Relaxed point defects in GaTe (C2/m)

Each is one defect in a periodic cell, named by the atoms that it adds and removes. Nearby atoms may have rearranged, and its site needn't be the most stable one. Unless it was free, the lattice is the bulk crystal's, which may come from another functional.

One interstitial Co atom (CoGa24Te24, charge +1, atomic moments summing to 1.9 μB), relaxed in HSE06:
49
Lattice="-8.7972 6.1258 0.063 -2.7093 4.0839 10.1894 8.7972 10.2096 -0.063" pbc="T T T"
Te 2.612 6.122 0.529
Te 2.574 10.212 0.545
Te 2.601 14.282 0.537
Te -6.179 8.165 0.576
Ga 0.909 4.084 0.834
Ga 0.897 8.149 0.83
Ga 0.871 12.268 0.847
Ga -7.886 6.132 0.861
Ga 3.493 10.183 3.013
Ga 3.488 14.347 3.017
Ga -5.359 8.208 3.1
Ga -5.367 12.244 3.116
Te 5.239 12.26 3.141
Te -0.15 4.101 3.299
Te -3.652 6.161 3.326
Te -0.117 8.176 3.314
Te -3.647 10.227 3.327
Te -3.65 14.278 3.332
Te -0.116 16.363 3.282
Te -0.108 12.271 3.364
Ga 1.315 6.101 4.264
Ga -7.478 8.2 4.308
Ga 1.292 10.126 4.331
Co 2.71 12.263 4.339
Ga 1.281 14.39 4.323
Ga 4.835 12.242 5.798
Ga -4.029 6.128 5.947
Ga -4.005 10.194 5.953
Ga -4.036 14.264 5.958
Te -2.578 4.052 6.828
Te 0.952 6.086 6.881
Te -2.557 8.133 6.879
Te -7.841 8.155 6.928
Te 0.896 10.133 6.937
Te -2.568 12.233 6.889
Te 0.888 14.335 6.93
Te -2.598 16.319 6.861
Ga 2.535 12.233 6.96
Ga -6.143 6.122 7.162
Ga -6.129 10.18 7.156
Ga -6.151 14.243 7.179
Ga 5.205 14.284 9.244
Ga -3.63 16.329 9.342
Ga -3.587 8.168 9.351
Ga -3.611 12.233 9.358
Te 3.476 12.267 9.448
Te -5.276 6.121 9.669
Te -5.306 10.197 9.682
Te -5.306 14.282 9.694

One interstitial Co atom (CoGa24Te24, atomic moments summing to 1.1 μB), loosely relaxed in HSE06:
49
Lattice="-8.7972 6.1258 0.063 -2.7093 4.0839 10.1894 8.7972 10.2096 -0.063" pbc="T T T"
Te 2.594 6.136 0.542
Te 2.56 10.227 0.526
Te 2.597 14.273 0.514
Te -6.196 8.158 0.579
Ga 0.903 4.087 0.834
Ga 0.853 12.276 0.832
Ga -7.896 6.109 0.888
Ga 0.885 8.174 0.866
Ga 3.482 10.294 2.996
Ga 3.5 14.227 2.996
Ga -5.359 8.192 3.104
Ga -5.37 12.26 3.125
Te 5.334 12.25 3.082
Te -0.132 4.101 3.303
Te -3.689 6.116 3.325
Te -3.657 10.228 3.323
Te -0.168 12.277 3.312
Te -3.701 14.322 3.33
Te -0.019 16.271 3.332
Te -0.034 8.259 3.369
Ga 1.315 6.124 4.27
Ga -7.476 8.173 4.307
Ga 1.332 10.329 4.422
Co 2.934 12.258 4.416
Ga 1.342 14.184 4.419
Ga 4.901 12.252 5.767
Ga -4.053 6.079 5.943
Ga -4.015 10.199 5.949
Ga -4.069 14.304 5.954
Te -2.526 4.065 6.835
Ga 2.436 12.236 6.793
Te -2.57 16.314 6.846
Te 0.956 6.088 6.888
Te -7.831 8.149 6.93
Te -2.591 8.115 6.861
Te -2.598 12.251 6.891
Te 0.791 10.106 7.009
Te 0.792 14.36 7.006
Ga 2.607 8.167 7.115
Ga -6.175 6.067 7.155
Ga -6.136 10.18 7.152
Ga 5.211 14.257 9.241
Ga -3.591 8.156 9.342
Te 3.452 12.27 9.333
Ga -3.63 16.359 9.313
Ga -3.615 12.246 9.374
Te -5.269 6.104 9.652
Te -5.305 10.195 9.676
Te -5.304 14.301 9.687

One interstitial Co atom (CoGa24Te24, charge -1), relaxed in HSE06:
49
Lattice="-8.7972 6.1258 0.063 -2.7093 4.0839 10.1894 8.7972 10.2096 -0.063" pbc="T T T"
Te 2.572 6.149 0.539
Te 2.53 10.266 0.529
Te 2.57 14.237 0.537
Te -6.213 8.14 0.592
Ga 0.9 4.082 0.835
Ga -7.904 6.079 0.942
Ga 0.874 8.205 0.889
Ga 0.787 12.274 0.865
Ga 3.473 10.417 3.012
Ga 3.514 14.116 3.032
Ga -5.379 8.16 3.12
Te 5.444 12.239 3.101
Ga -5.383 12.273 3.12
Te 5.03 8.243 3.248
Te -0.506 12.279 3.218
Te -0.112 4.1 3.309
Te -3.717 6.082 3.328
Te -3.695 10.211 3.312
Te 0.032 8.352 3.401
Te 0.043 16.178 3.389
Ga 1.305 6.165 4.255
Ga -7.494 8.127 4.31
Ga 1.311 10.672 4.4
Co 3.144 12.268 4.435
Ga 1.325 13.845 4.405
Ga 4.988 12.257 5.791
Ga -4.04 6.033 5.95
Ga -4.024 10.2 5.938
Ga -4.071 14.356 5.938
Ga 2.516 12.239 6.731
Te -2.607 8.113 6.848
Te -2.454 4.083 6.885
Te 0.977 6.107 6.877
Te -7.806 8.125 6.937
Te -2.626 12.269 6.871
Te -2.506 16.294 6.867
Te 0.778 10.164 6.992
Te 0.788 14.3 7.009
Ga -6.183 5.994 7.129
Ga 2.589 8.233 7.07
Ga -6.138 10.179 7.144
Ga -3.594 8.14 9.336
Te 3.462 12.276 9.324
Ga 5.231 14.247 9.273
Ga -3.629 16.364 9.302
Ga -3.614 12.268 9.373
Te -5.27 6.088 9.638
Te -5.293 10.196 9.665
Te -5.325 14.315 9.652

One interstitial Co atom (CoGa24Te24, charge +3), relaxed in HSE06:
49
Lattice="-8.7972 6.1258 0.063 -2.7093 4.0839 10.1894 8.7972 10.2096 -0.063" pbc="T T T"
Te 2.619 6.127 0.48
Te 2.571 10.302 0.514
Te 2.61 14.176 0.549
Te -6.154 8.148 0.568
Ga 0.698 12.261 0.683
Ga 0.909 4.07 0.81
Ga 0.89 8.148 0.794
Ga -7.872 6.132 0.878
Co 2.306 12.259 2.627
Ga 3.471 10.119 2.987
Ga 3.463 14.419 3.029
Ga -5.402 8.233 3.095
Ga -5.426 12.182 3.071
Te -0.193 4.073 3.279
Te -0.073 8.202 3.291
Te -3.661 10.231 3.339
Te -0.316 12.264 3.255
Te 5.042 12.283 3.286
Te -0.07 16.327 3.304
Te -3.709 6.178 3.387
Te -3.74 14.268 3.375
Ga 1.177 10.314 4.221
Ga 1.271 6.078 4.261
Ga -7.503 8.218 4.343
Ga 1.165 14.205 4.254
Ga -3.942 6.138 6.044
Ga -3.981 10.194 5.975
Ga 4.864 12.263 5.951
Ga -3.983 14.241 6.033
Te 1.049 10.218 6.816
Te -2.478 4.069 6.89
Te 0.955 6.087 6.866
Te -7.812 8.145 6.95
Te -2.482 8.171 6.892
Te -2.502 12.217 6.891
Te 1.029 14.269 6.856
Te -2.531 16.296 6.879
Ga 2.72 12.261 7.115
Ga -6.091 6.146 7.181
Ga -6.107 10.193 7.171
Ga -6.144 14.221 7.153
Ga -3.78 16.321 9.224
Ga -3.587 8.166 9.342
Ga -3.623 12.25 9.332
Ga 5.22 14.289 9.275
Te 3.47 12.29 9.638
Te -5.272 6.119 9.703
Te -5.289 10.204 9.698
Te -5.362 14.272 9.685

One interstitial Co atom (CoGa24Te24, charge +2, atomic moments summing to 1.2 μB), loosely relaxed in HSE06:
49
Lattice="-8.7972 6.1258 0.063 -2.7093 4.0839 10.1894 8.7972 10.2096 -0.063" pbc="T T T"
Te 2.631 6.109 0.517
Te -6.164 8.176 0.549
Te 2.581 10.189 0.499
Te 2.619 14.28 0.48
Ga 0.912 4.086 0.822
Ga -7.866 6.14 0.82
Ga 0.904 8.125 0.81
Ga 0.893 12.259 0.79
Ga 3.497 10.171 2.949
Ga 3.507 14.336 2.94
Ga -5.363 8.22 3.073
Ga -5.373 12.227 3.104
Te 5.208 12.262 3.162
Te -0.166 4.098 3.291
Te -0.085 8.166 3.317
Te -0.063 16.363 3.269
Te -3.685 6.17 3.368
Te -3.638 10.236 3.353
Te -0.02 12.259 3.367
Te -3.678 14.279 3.365
Co 2.667 12.259 4.229
Ga 1.314 6.078 4.278
Ga -7.477 8.229 4.313
Ga 1.295 10.107 4.38
Ga 1.284 14.41 4.358
Ga 4.792 12.253 5.822
Ga -4.02 6.138 5.996
Ga -3.996 10.198 5.98
Ga -4.045 14.253 5.996
Te -2.576 4.047 6.823
Te 0.948 6.078 6.889
Te -2.541 8.144 6.893
Te -7.843 8.157 6.925
Te -2.554 12.236 6.914
Te 0.883 14.345 6.936
Te -2.618 16.328 6.854
Te 0.88 10.138 6.961
Ga 2.514 12.237 6.96
Ga -6.142 6.141 7.193
Ga -6.127 10.183 7.177
Ga -6.165 14.24 7.208
Ga 5.196 14.281 9.234
Ga -3.652 16.333 9.331
Ga -3.595 8.167 9.357
Ga -3.626 12.237 9.369
Te 3.464 12.271 9.456
Te -5.279 6.119 9.696
Te -5.312 10.197 9.701
Te -5.316 14.29 9.718
